Relaxed structures from a DFT study of HfCp(NMe2)3 adsorbed on hydroxylated bixbyite Y2O3(111), with 3.1 bridging OH per nm²

They can include metastable forms and reference structures, such as a clean host or a free molecule. Learned potentials proposed many of the starting structures, and made any amorphous part.

A slab (C11H35HfN3O78Y48), relaxed in r2SCAN+rVV10 with the first 49 atoms held:
176
Lattice="14.9658 0 0 -7.4829 12.9608 0 0 0 35" pbc="T T F"
H -1.825 3.313 5.002
H 5.525 9.718 5.001
H -3.696 12.884 5
H 0.259 6.599 5.153
H -1.896 9.438 5.152
H 1.629 9.884 5.155
O -1.912 3.443 5.949
O 5.454 9.578 5.948
O -3.539 12.895 5.947
O 0.044 6.606 6.089
O -1.782 9.615 6.089
O 1.737 9.692 6.09
O 3.625 6.319 6.573
O -3.821 6.657 6.573
O 0.195 12.936 6.573
O 10.947 0.073 6.771
O 9.253 3.142 6.771
O 2.075 3.438 6.77
O 5.58 3.372 6.772
O 7.615 6.438 6.772
O 9.425 9.44 6.77
Y -1.958 5.545 7.085
Y 3.656 8.487 7.086
Y -1.699 11.879 7.085
Y 3.739 2.058 7.239
Y 7.326 2.067 7.162
Y 11.31 2.204 7.24
Y 9.509 5.306 7.162
Y 5.612 5.577 7.162
Y 7.397 8.688 7.24
Y 1.765 5.472 7.426
Y -0.001 8.637 7.362
Y -3.624 8.691 7.426
Y 1.857 11.748 7.427
Y 0.221 2.395 7.503
Y -5.519 11.567 7.505
Y 5.295 11.95 7.504
O 1.839 0.818 7.775
O 13.335 1.179 7.775
O 7.274 10.954 7.776
O 5.481 0.798 8.087
O 11.531 4.343 8.086
O -0.264 4.528 8.118
O 5.435 7.81 8.087
O 3.69 10.464 8.118
O -3.429 10.92 8.118
O -1.657 7.545 8.301
O 1.773 7.75 8.301
O -0.12 10.617 8.302
O 7.559 2.331 9.293
O 5.7 5.252 9.311
O 9.18 5.405 9.301
O 11.03 1.934 9.462
O 3.637 2.446 9.474
O 7.772 8.599 9.484
O 2.065 5.155 9.638
O -4.023 8.617 9.643
O 2 12.136 9.646
O 0.231 2.149 9.726
O -5.748 11.677 9.745
O 5.483 12.068 9.75
Y 2.101 0.947 10.104
Y 13.093 1.349 10.099
Y 7.239 10.665 10.12
Y 5.615 1.331 10.18
Y 10.995 4.199 10.184
Y 5.841 7.418 10.196
Y 0.012 4.329 10.312
Y -3.736 10.793 10.325
Y 9.127 1.224 10.436
Y 7.483 4.324 10.353
Y 3.701 10.789 10.363
Y 3.983 4.442 10.495
Y 1.913 7.278 10.54
Y 9.359 7.305 10.473
Y -2.081 7.693 10.54
Y 0.235 10.94 10.55
O -0.199 6.493 10.909
O 1.949 9.497 10.923
O -1.741 9.928 10.934
O 4.02 0.018 11.002
O 12.937 3.481 10.984
O 5.46 9.451 11.08
O 7.19 0.066 11.168
O 11.326 6.202 11.181
O 3.984 6.702 11.233
O 7.429 6.352 11.349
O 5.777 3.213 11.361
O 9.27 3.402 11.373
O 13.193 0.878 12.318
O 1.642 1.097 12.334
O 7.563 10.956 12.378
O 9.566 0.83 12.485
O 0.281 4.104 12.502
O -4.058 10.653 12.535
O 3.427 4.267 12.6
O 9.477 7.849 12.584
O 3.695 11.044 12.665
O 1.736 7.39 12.829
O -1.828 7.816 12.83
O 0.244 10.683 12.912
Y -1.742 3.17 13.185
Y -0.174 6.221 13.153
Y 2.087 9.536 13.23
Y -1.969 10.03 13.165
Y -3.872 12.897 13.208
Y 14.96 0.006 13.271
Y 5.611 9.883 13.258
Y 7.586 0.006 13.423
Y -3.709 6.588 13.412
Y 11.31 0.207 13.543
Y 9.368 3.057 13.52
Y 5.457 3.286 13.499
Y 3.689 6.31 13.506
Y 7.684 6.564 13.493
Y 1.935 3.051 13.565
Y 9.174 9.727 13.575
O 5.771 5.449 13.68
O -1.939 12.172 13.842
O 7.354 2.216 13.881
O -2.041 5.208 13.852
O 9.417 5.266 13.902
O 11.372 2.359 14.037
O 3.8 1.949 14.084
O 7.244 8.668 14.096
O 3.912 8.564 14.354
O -0.054 2.021 14.549
O 5.764 11.956 14.516
O 1.761 5.172 14.637
O -5.708 11.977 14.552
H -0.329 8.249 14.7
O -3.895 8.735 14.69
O 1.994 12.757 14.91
H 0.805 7.023 15.376
H -0.289 2.043 15.48
C 0.342 7.997 15.547
H -0.174 10.478 15.491
H 5.821 11.843 15.469
H -5.597 12.18 15.485
H 1.738 5.272 15.593
H -3.725 8.741 15.636
N 1.355 9.027 15.735
H 4.25 4.369 15.812
H 6.365 5.75 15.834
H 1.924 12.937 15.85
H 6.22 7.517 15.876
H 3.756 11.384 15.934
H 6.038 9.854 16.092
N 4.404 6.456 16.203
C 0.639 10.216 16.189
H 1.296 11.077 16.22
C 5.858 6.59 16.328
H -0.325 7.886 16.411
Hf 3.357 8.35 16.427
C 4.069 5.106 16.619
C 4.066 10.74 16.743
C 5.237 9.943 16.815
H 3.026 5.019 16.92
H 0.171 10.082 17.176
H 6.166 6.566 17.386
H 4.679 4.769 17.468
C 3.296 10.483 17.903
N 2.304 7.272 17.963
H 0.508 8.383 18
C 5.167 9.188 18.013
H 2.338 10.915 18.142
H 5.905 8.481 18.356
C 1.097 7.72 18.622
H 4.089 6.372 18.67
C 3.979 9.537 18.684
H 0.452 6.879 18.924
C 3.052 6.529 18.963
H 2.609 5.544 19.18
H 1.326 8.276 19.552
H 3.634 9.122 19.617
H 3.07 7.069 19.925

A slab (C11H35HfN3O78Y48), relaxed in r2SCAN+rVV10 with the first 49 atoms held:
176
Lattice="14.9658 0 0 -7.4829 12.9608 0 0 0 35" pbc="T T F"
H -1.825 3.313 5.002
H 5.525 9.718 5.001
H -3.696 12.884 5
H 0.259 6.599 5.153
H -1.896 9.438 5.152
H 1.629 9.884 5.155
O -1.912 3.443 5.949
O 5.454 9.578 5.948
O -3.539 12.895 5.947
O 0.044 6.606 6.089
O -1.782 9.615 6.089
O 1.737 9.692 6.09
O 3.625 6.319 6.573
O -3.821 6.657 6.573
O 0.195 12.936 6.573
O 10.947 0.073 6.771
O 9.253 3.142 6.771
O 2.075 3.438 6.77
O 5.58 3.372 6.772
O 7.615 6.438 6.772
O 9.425 9.44 6.77
Y -1.958 5.545 7.085
Y 3.656 8.487 7.086
Y -1.699 11.879 7.085
Y 3.739 2.058 7.239
Y 7.326 2.067 7.162
Y 11.31 2.204 7.24
Y 9.509 5.306 7.162
Y 5.612 5.577 7.162
Y 7.397 8.688 7.24
Y 1.765 5.472 7.426
Y -0.001 8.637 7.362
Y -3.624 8.691 7.426
Y 1.857 11.748 7.427
Y 0.221 2.395 7.503
Y -5.519 11.567 7.505
Y 5.295 11.95 7.504
O 1.839 0.818 7.775
O 13.335 1.179 7.775
O 7.274 10.954 7.776
O 5.481 0.798 8.087
O 11.531 4.343 8.086
O -0.264 4.528 8.118
O 5.435 7.81 8.087
O 3.69 10.464 8.118
O -3.429 10.92 8.118
O -1.657 7.545 8.301
O 1.773 7.75 8.301
O -0.12 10.617 8.302
O 7.582 2.313 9.306
O 5.715 5.241 9.304
O 9.18 5.401 9.31
O 11.026 1.929 9.482
O 3.639 2.441 9.472
O 7.779 8.585 9.481
O 2.047 5.146 9.634
O -4.031 8.613 9.647
O 0.233 2.148 9.729
O -5.732 11.682 9.735
O 5.49 12.081 9.742
O 1.995 12.152 9.653
Y 2.098 0.941 10.114
Y 13.101 1.347 10.099
Y 7.249 10.668 10.116
Y 5.604 1.354 10.174
Y 10.999 4.196 10.188
Y 5.837 7.428 10.192
Y 0.011 4.322 10.32
Y -3.732 10.794 10.328
Y 7.486 4.322 10.354
Y 3.717 10.784 10.35
Y 9.138 1.219 10.492
Y 3.978 4.439 10.471
Y 1.88 7.281 10.525
Y 9.348 7.302 10.489
Y -2.099 7.693 10.537
Y 0.249 10.929 10.543
O -0.231 6.483 10.902
O 1.956 9.492 10.896
O -1.732 9.918 10.928
O 4.027 0.025 11.008
O 12.939 3.479 10.998
O 5.484 9.473 11.015
O 7.171 0.085 11.164
O 11.322 6.195 11.19
O 3.95 6.682 11.166
O 5.799 3.228 11.391
O 9.278 3.384 11.389
O 7.391 6.333 11.391
O 13.2 0.886 12.329
O 7.631 10.978 12.348
O 1.642 1.094 12.351
O 0.279 4.129 12.53
O -4.033 10.652 12.536
O 9.513 0.795 12.622
O 3.447 4.258 12.562
O 9.482 7.841 12.586
O 3.695 11.114 12.601
O 1.651 7.401 12.833
O -1.828 7.816 12.849
O 0.261 10.743 12.862
Y -0.216 6.242 13.139
Y -1.744 3.173 13.203
Y 2.16 9.548 13.213
Y 5.631 9.866 13.233
Y -1.953 10.027 13.163
Y -3.891 12.9 13.213
Y 7.487 0.006 13.332
Y 7.478 12.942 13.314
Y 3.667 6.387 13.405
Y -3.736 6.591 13.426
Y 11.392 0.171 13.521
Y 9.355 3.075 13.534
Y 5.443 3.329 13.541
Y 7.642 6.577 13.543
Y 1.957 3.071 13.569
Y 9.182 9.725 13.579
O 4.056 8.511 13.803
O 7.351 2.207 13.947
O -2.067 5.203 13.871
O 9.395 5.273 13.926
O 5.718 5.484 13.927
O -1.963 12.162 13.87
O 11.349 2.346 14.049
O 3.816 1.958 14.092
O 7.289 8.67 14.097
O 5.763 11.904 14.501
O -0.042 2.041 14.551
O -5.687 11.977 14.562
O 1.965 5.151 14.714
O -3.895 8.721 14.699
H -0.397 9.2 15.077
O 2.378 12.378 15.326
H -0.256 2.051 15.488
H 1.107 7.612 15.47
H -0.144 10.92 15.481
H 5.468 11.9 15.454
H -5.603 12.156 15.503
H -3.73 8.73 15.646
H 9.596 0.27 15.692
H 1.862 5.31 15.655
N 1.553 9.666 15.765
C 0.117 9.903 15.774
H 2.749 7.948 16.04
H 11.458 1.107 16.128
C 1.71 8.259 16.133
H 5.411 9.892 16.092
H 4.948 8.195 16.182
H 13.173 1.074 16.486
C 12.186 0.738 16.85
C 5.119 9.098 16.782
H -0.344 9.698 16.755
Hf 2.813 11.117 17.047
N 4.678 12.26 17.036
H 1.371 8.043 17.16
H 5.989 8.905 17.43
H -0.254 11.936 17.521
N 3.954 9.477 17.565
H 6.725 12.211 17.584
H 8.96 0.99 17.845
H 12.011 1.285 17.792
C 5.732 11.962 17.997
H 3.72 7.461 18.147
C 0.646 11.903 18.114
C 9.04 0.007 18.288
H 5.729 10.915 18.284
C 3.749 8.472 18.584
H 0.648 9.828 18.926
C 1.122 10.796 18.856
H 5.625 12.563 18.917
H 2.813 8.615 19.123
C 2.592 12.527 19.141
H 4.571 8.47 19.318
H 10.931 0.143 19.454
C 2.324 11.189 19.497
H 2.942 10.577 20.133

A slab (C11H35HfN3O78Y48), relaxed in r2SCAN+rVV10 with the first 49 atoms held:
176
Lattice="14.9658 0 0 -7.4829 12.9608 0 0 0 35" pbc="T T F"
H -1.825 3.313 5.002
H 5.525 9.718 5.001
H -3.696 12.884 5
H 0.259 6.599 5.153
H -1.896 9.438 5.152
H 1.629 9.884 5.155
O -1.912 3.443 5.949
O 5.454 9.578 5.948
O -3.539 12.895 5.947
O 0.044 6.606 6.089
O -1.782 9.615 6.089
O 1.737 9.692 6.09
O 3.625 6.319 6.573
O -3.821 6.657 6.573
O 0.195 12.936 6.573
O 10.947 0.073 6.771
O 9.253 3.142 6.771
O 2.075 3.438 6.77
O 5.58 3.372 6.772
O 7.615 6.438 6.772
O 9.425 9.44 6.77
Y -1.958 5.545 7.085
Y 3.656 8.487 7.086
Y -1.699 11.879 7.085
Y 3.739 2.058 7.239
Y 7.326 2.067 7.162
Y 11.31 2.204 7.24
Y 9.509 5.306 7.162
Y 5.612 5.577 7.162
Y 7.397 8.688 7.24
Y 1.765 5.472 7.426
Y -0.001 8.637 7.362
Y -3.624 8.691 7.426
Y 1.857 11.748 7.427
Y 0.221 2.395 7.503
Y -5.519 11.567 7.505
Y 5.295 11.95 7.504
O 1.839 0.818 7.775
O 13.335 1.179 7.775
O 7.274 10.954 7.776
O 5.481 0.798 8.087
O 11.531 4.343 8.086
O -0.264 4.528 8.118
O 5.435 7.81 8.087
O 3.69 10.464 8.118
O -3.429 10.92 8.118
O -1.657 7.545 8.301
O 1.773 7.75 8.301
O -0.12 10.617 8.302
O 7.577 2.306 9.309
O 5.71 5.232 9.304
O 9.173 5.384 9.304
O 11.032 1.927 9.48
O 3.644 2.439 9.475
O 7.779 8.586 9.469
O -4.048 8.616 9.633
O 1.995 12.14 9.649
O 0.233 2.16 9.741
O 2.045 5.144 9.651
O -5.741 11.688 9.733
O 5.5 12.079 9.736
Y 2.101 0.948 10.103
Y 13.097 1.343 10.112
Y 7.249 10.664 10.11
Y 5.622 1.332 10.19
Y 10.997 4.189 10.19
Y 5.846 7.418 10.181
Y 0.008 4.339 10.348
Y -3.748 10.794 10.321
Y 3.731 10.788 10.33
Y 7.487 4.31 10.363
Y 9.135 1.21 10.488
Y 3.983 4.431 10.484
Y 1.877 7.267 10.548
Y 9.339 7.293 10.467
Y -2.124 7.696 10.515
Y 0.231 10.927 10.537
O -0.248 6.512 10.888
O 1.974 9.493 10.925
O -1.757 9.92 10.903
O 4.021 0.021 11.006
O 12.947 3.474 11.017
O 5.492 9.455 11.011
O 7.192 0.054 11.189
O 11.3 6.195 11.169
O 3.969 6.687 11.171
O 5.79 3.216 11.394
O 9.281 3.386 11.395
O 7.401 6.333 11.371
O 13.178 0.861 12.347
O 1.638 1.121 12.344
O 7.615 10.985 12.346
O -4.051 10.66 12.533
O 3.756 11.113 12.543
O 9.538 0.825 12.587
O 0.29 4.195 12.616
O 3.439 4.27 12.586
O 9.46 7.852 12.562
O -1.912 7.834 12.831
O 0.2 10.636 12.844
O 1.678 7.354 12.851
Y -1.973 10.034 13.141
Y -1.761 3.159 13.221
Y -0.32 6.336 13.164
Y 2.169 9.611 13.158
Y 5.623 9.859 13.216
Y -3.868 12.89 13.21
Y 7.474 12.956 13.282
Y 3.742 6.418 13.396
Y -3.79 6.583 13.41
Y 0.097 12.897 13.427
Y 1.969 3.045 13.549
Y 9.362 3.046 13.547
Y 7.653 6.583 13.523
Y 11.313 0.135 13.579
Y 5.467 3.312 13.55
Y 9.168 9.728 13.573
O -2.139 5.187 13.829
O 5.758 5.488 13.844
O 7.357 2.181 13.929
O 9.378 5.262 13.917
O 4.023 8.557 13.879
O -1.945 12.153 13.868
O 3.812 1.945 14.083
O 11.359 2.303 14.104
O 7.276 8.678 14.094
O -0.043 2.022 14.558
O 5.748 11.901 14.562
O -5.705 11.99 14.557
O -3.975 8.694 14.717
O 2.015 11.984 14.708
H 1.451 5.651 14.875
H 0.256 8.771 14.871
O 2.277 5.132 15.03
H 1.893 8.222 15.372
H -0.27 1.982 15.491
H 5.853 11.697 15.495
H -5.581 12.175 15.492
C 0.826 8.184 15.628
N 0.355 6.808 15.716
H -1.635 7.56 15.659
H -3.816 8.703 15.664
H 1.94 11.831 15.653
H 4.005 3.684 15.81
H 5.628 4.314 16.216
H -1.49 5.927 16.295
C -0.997 6.897 16.272
H -0.664 3.938 16.532
C 4.628 4.075 16.618
H 0.7 8.723 16.577
H 1.638 2.512 16.672
H 3.735 7.925 16.9
Hf 1.976 5.605 17.117
N 4.024 5.229 17.244
H 4.765 3.243 17.332
C 0.061 3.96 17.333
H -0.994 7.33 17.287
C 1.264 3.215 17.405
H 2.711 9.258 17.463
C 3.166 8.299 17.756
H 5.843 5.919 18.07
N 2.166 7.341 18.202
C 4.838 5.599 18.385
C -0.005 4.783 18.481
C 1.94 3.581 18.591
H 3.887 8.521 18.557
H -0.8 5.473 18.716
H 2.898 3.205 18.916
H 4.382 6.406 18.953
H 4.983 4.745 19.072
H 0.971 8.846 19.081
C 1.157 4.551 19.255
C 1.447 7.884 19.332
H 0.663 7.209 19.67
H 1.414 5.039 20.182
H 2.12 8.081 20.182

A slab (C11H35HfN3O78Y48), relaxed in r2SCAN+rVV10 with the first 49 atoms held:
176
Lattice="14.9658 0 0 -7.4829 12.9608 0 0 0 35" pbc="T T F"
H -1.825 3.313 5.002
H 5.525 9.718 5.001
H -3.696 12.884 5
H 0.259 6.599 5.153
H -1.896 9.438 5.152
H 1.629 9.884 5.155
O -1.912 3.443 5.949
O 5.454 9.578 5.948
O -3.539 12.895 5.947
O 0.044 6.606 6.089
O -1.782 9.615 6.089
O 1.737 9.692 6.09
O 3.625 6.319 6.573
O -3.821 6.657 6.573
O 0.195 12.936 6.573
O 10.947 0.073 6.771
O 9.253 3.142 6.771
O 2.075 3.438 6.77
O 5.58 3.372 6.772
O 7.615 6.438 6.772
O 9.425 9.44 6.77
Y -1.958 5.545 7.085
Y 3.656 8.487 7.086
Y -1.699 11.879 7.085
Y 3.739 2.058 7.239
Y 7.326 2.067 7.162
Y 11.31 2.204 7.24
Y 9.509 5.306 7.162
Y 5.612 5.577 7.162
Y 7.397 8.688 7.24
Y 1.765 5.472 7.426
Y -0.001 8.637 7.362
Y -3.624 8.691 7.426
Y 1.857 11.748 7.427
Y 0.221 2.395 7.503
Y -5.519 11.567 7.505
Y 5.295 11.95 7.504
O 1.839 0.818 7.775
O 13.335 1.179 7.775
O 7.274 10.954 7.776
O 5.481 0.798 8.087
O 11.531 4.343 8.086
O -0.264 4.528 8.118
O 5.435 7.81 8.087
O 3.69 10.464 8.118
O -3.429 10.92 8.118
O -1.657 7.545 8.301
O 1.773 7.75 8.301
O -0.12 10.617 8.302
O 7.574 2.313 9.308
O 5.707 5.24 9.307
O 9.172 5.395 9.308
O 11.026 1.926 9.478
O 3.642 2.442 9.476
O 7.78 8.582 9.478
O 2.047 5.151 9.642
O -4.04 8.606 9.643
O 1.991 12.146 9.647
O 0.227 2.148 9.734
O -5.738 11.686 9.734
O 5.503 12.081 9.737
Y 2.1 0.948 10.111
Y 13.093 1.343 10.114
Y 7.252 10.664 10.115
Y 5.618 1.341 10.187
Y 10.99 4.187 10.187
Y 5.838 7.42 10.189
Y 0.006 4.323 10.326
Y -3.742 10.791 10.32
Y 3.731 10.798 10.331
Y 7.483 4.317 10.361
Y 9.13 1.213 10.486
Y 3.975 4.439 10.486
Y 1.883 7.288 10.533
Y 9.343 7.296 10.485
Y -2.102 7.682 10.533
Y 0.224 10.929 10.542
O -0.219 6.485 10.905
O 1.973 9.516 10.915
O -1.757 9.91 10.912
O 4.025 0.025 11.006
O 12.929 3.473 11.014
O 5.491 9.458 11.014
O 7.186 0.059 11.188
O 11.309 6.184 11.185
O 3.952 6.694 11.184
O 5.79 3.225 11.395
O 9.273 3.39 11.396
O 7.39 6.332 11.394
O 13.179 0.868 12.354
O 1.643 1.107 12.352
O 7.622 10.98 12.354
O 0.271 4.123 12.538
O -4.057 10.671 12.524
O 3.764 11.125 12.545
O 9.534 0.828 12.586
O 3.441 4.275 12.583
O 9.476 7.839 12.588
O 1.66 7.447 12.83
O -1.853 7.797 12.819
O 0.193 10.644 12.863
Y -1.762 3.165 13.22
Y -0.188 6.246 13.154
Y 2.171 9.63 13.161
Y 5.626 9.852 13.221
Y -1.998 10.011 13.153
Y -3.874 12.908 13.206
Y 7.481 12.959 13.287
Y 3.658 6.421 13.425
Y -3.747 6.579 13.407
Y 0.084 12.904 13.417
Y 9.352 3.05 13.546
Y 5.45 3.325 13.546
Y 7.641 6.573 13.545
Y 11.315 0.144 13.575
Y 1.955 3.088 13.583
Y 9.186 9.727 13.58
O 7.348 2.185 13.934
O -2.059 5.207 13.901
O 9.389 5.264 13.933
O 5.717 5.49 13.926
O 4.019 8.561 13.877
O -1.954 12.147 13.883
O 3.812 1.962 14.105
O 11.352 2.316 14.104
O 7.29 8.675 14.109
O -0.052 2.034 14.566
O 5.744 11.902 14.567
O -5.702 11.986 14.564
O 1.933 5.201 14.693
O -3.847 8.761 14.659
O 2.008 12.002 14.724
H -1.337 7.661 14.968
H 0.22 9.836 15.288
H -0.284 2.031 15.499
H 5.86 11.692 15.498
H -5.56 12.178 15.495
H 1.75 5.452 15.602
H -3.642 8.707 15.603
C -0.538 7.765 15.695
H 1.942 11.902 15.678
C 0.264 8.923 15.875
H -3.146 11.814 16.085
H -2.79 6.215 16.184
H -0.842 12.286 16.36
H 10.478 6.654 16.463
C -0.203 6.836 16.716
H -0.654 5.863 16.847
C -3.503 6.543 16.944
C 1.065 8.716 17.021
H -3.94 10.531 17.028
C -3.183 11.317 17.064
H 1.785 9.41 17.43
N -1.881 10.766 17.394
C -0.871 11.81 17.351
C 0.784 7.425 17.53
N -3.088 7.774 17.588
H 0.121 11.409 17.582
H 11.359 5.723 17.671
Hf -1.358 8.848 17.804
H -3.495 12.062 17.812
H 9.911 8.426 18.035
H -1.081 12.599 18.087
H 1.241 6.983 18.403
C -4.105 8.204 18.543
H -3.794 9.109 19.075
H 10.662 7.429 19.297
N -1.061 8.904 19.825
H -0.949 6.805 19.928
H -1.175 10.976 20.115
C -0.831 7.684 20.569
C -0.982 10.065 20.683
H 0.18 7.646 21.007
H 0.009 10.161 21.156
H -1.547 7.578 21.397
H -1.72 10.013 21.498

A slab (C11H35HfN3O78Y48), relaxed in r2SCAN+rVV10 with the first 49 atoms held:
176
Lattice="14.9658 0 0 -7.4829 12.9608 0 0 0 35" pbc="T T F"
H -1.825 3.313 5.002
H 5.525 9.718 5.001
H -3.696 12.884 5
H 0.259 6.599 5.153
H -1.896 9.438 5.152
H 1.629 9.884 5.155
O -1.912 3.443 5.949
O 5.454 9.578 5.948
O -3.539 12.895 5.947
O 0.044 6.606 6.089
O -1.782 9.615 6.089
O 1.737 9.692 6.09
O 3.625 6.319 6.573
O -3.821 6.657 6.573
O 0.195 12.936 6.573
O 10.947 0.073 6.771
O 9.253 3.142 6.771
O 2.075 3.438 6.77
O 5.58 3.372 6.772
O 7.615 6.438 6.772
O 9.425 9.44 6.77
Y -1.958 5.545 7.085
Y 3.656 8.487 7.086
Y -1.699 11.879 7.085
Y 3.739 2.058 7.239
Y 7.326 2.067 7.162
Y 11.31 2.204 7.24
Y 9.509 5.306 7.162
Y 5.612 5.577 7.162
Y 7.397 8.688 7.24
Y 1.765 5.472 7.426
Y -0.001 8.637 7.362
Y -3.624 8.691 7.426
Y 1.857 11.748 7.427
Y 0.221 2.395 7.503
Y -5.519 11.567 7.505
Y 5.295 11.95 7.504
O 1.839 0.818 7.775
O 13.335 1.179 7.775
O 7.274 10.954 7.776
O 5.481 0.798 8.087
O 11.531 4.343 8.086
O -0.264 4.528 8.118
O 5.435 7.81 8.087
O 3.69 10.464 8.118
O -3.429 10.92 8.118
O -1.657 7.545 8.301
O 1.773 7.75 8.301
O -0.12 10.617 8.302
O 7.568 2.316 9.308
O 5.702 5.242 9.308
O 9.173 5.399 9.308
O 11.026 1.928 9.478
O 3.639 2.441 9.479
O 7.782 8.581 9.478
O 2.045 5.158 9.642
O -4.038 8.607 9.645
O 1.99 12.149 9.642
O 0.231 2.15 9.733
O -5.736 11.684 9.735
O 5.505 12.081 9.733
Y 2.098 0.944 10.118
Y 13.096 1.344 10.111
Y 7.253 10.665 10.111
Y 5.617 1.339 10.192
Y 10.992 4.19 10.188
Y 5.84 7.42 10.188
Y 0.006 4.322 10.323
Y -3.742 10.793 10.325
Y 3.733 10.796 10.318
Y 7.482 4.318 10.361
Y 9.127 1.216 10.484
Y 3.972 4.438 10.483
Y 1.874 7.295 10.534
Y 9.345 7.296 10.49
Y -2.105 7.686 10.537
Y 0.224 10.937 10.537
O -0.225 6.489 10.911
O 1.97 9.518 10.907
O -1.753 9.909 10.912
O 4.023 0.023 11.014
O 12.933 3.476 11.005
O 5.495 9.457 11.005
O 7.186 0.059 11.192
O 11.316 6.191 11.192
O 3.943 6.702 11.185
O 5.785 3.229 11.394
O 9.272 3.395 11.391
O 7.387 6.332 11.398
O 13.196 0.875 12.343
O 1.637 1.1 12.361
O 7.619 10.978 12.355
O 0.276 4.126 12.532
O -4.048 10.659 12.535
O 3.776 11.12 12.514
O 9.531 0.838 12.577
O 3.432 4.282 12.582
O 9.473 7.84 12.591
O 1.644 7.463 12.857
O -1.838 7.806 12.858
O 0.196 10.642 12.857
Y -0.207 6.244 13.148
Y 2.177 9.664 13.148
Y -1.759 3.158 13.211
Y 5.632 9.865 13.208
Y -1.972 10.017 13.15
Y -3.866 12.901 13.223
Y 7.471 12.95 13.31
Y 3.65 6.418 13.408
Y -3.74 6.577 13.427
Y 0.099 12.902 13.437
Y 9.356 3.051 13.541
Y 5.452 3.327 13.546
Y 11.318 0.141 13.553
Y 1.95 3.076 13.572
Y 7.642 6.575 13.551
Y 9.178 9.726 13.577
O 7.348 2.192 13.928
O -2.064 5.198 13.878
O 9.389 5.265 13.927
O 5.704 5.5 13.927
O 4.021 8.565 13.894
O -1.944 12.147 13.882
O 3.812 1.969 14.1
O 11.357 2.318 14.087
O 7.28 8.677 14.12
O 5.727 11.879 14.531
O -0.053 2.035 14.572
O -5.693 11.977 14.572
O 1.891 5.214 14.705
O -3.913 8.716 14.707
O 2.049 12.014 14.663
H -0.283 2.061 15.505
H 5.602 11.746 15.487
H -5.587 12.175 15.507
H 0.942 9.714 15.626
H 2.137 11.665 15.562
H 1.809 5.333 15.655
H -3.756 8.728 15.654
H 4.601 8.245 15.935
H 2.445 8.773 15.88
H 12.147 0.936 16.238
C 1.64 9.311 16.386
H 14.388 0.077 16.713
H 6.772 9.544 16.655
H 0.439 11.597 16.923
H 10.743 0.162 16.986
C 4.893 8.427 16.966
H 1.051 8.582 16.968
C 11.796 0.414 17.144
N 2.157 10.383 17.218
C 6.046 9.145 17.351
N 5.106 12.188 17.44
C 6.498 12.551 17.615
C 1.036 11.163 17.739
H 7.111 11.674 17.824
H 11.844 1.151 17.96
C 4.203 8.052 18.146
Hf 4.044 10.541 18.1
H 3.276 7.499 18.192
H 0.355 10.537 18.336
H 14.11 0.302 18.445
H 1.388 11.976 18.374
C 6.07 9.223 18.763
C 4.932 8.539 19.259
H 6.817 9.718 19.368
N 3.479 11.303 19.9
H 4.789 12.932 20.032
H 2.101 9.73 20.14
H 4.667 8.421 20.299
C 4.077 12.383 20.65
C 2.537 10.557 20.708
H 10.798 0.133 21.002
H 1.705 11.195 21.044
H 4.612 12.018 21.541
H 3.008 10.134 21.609
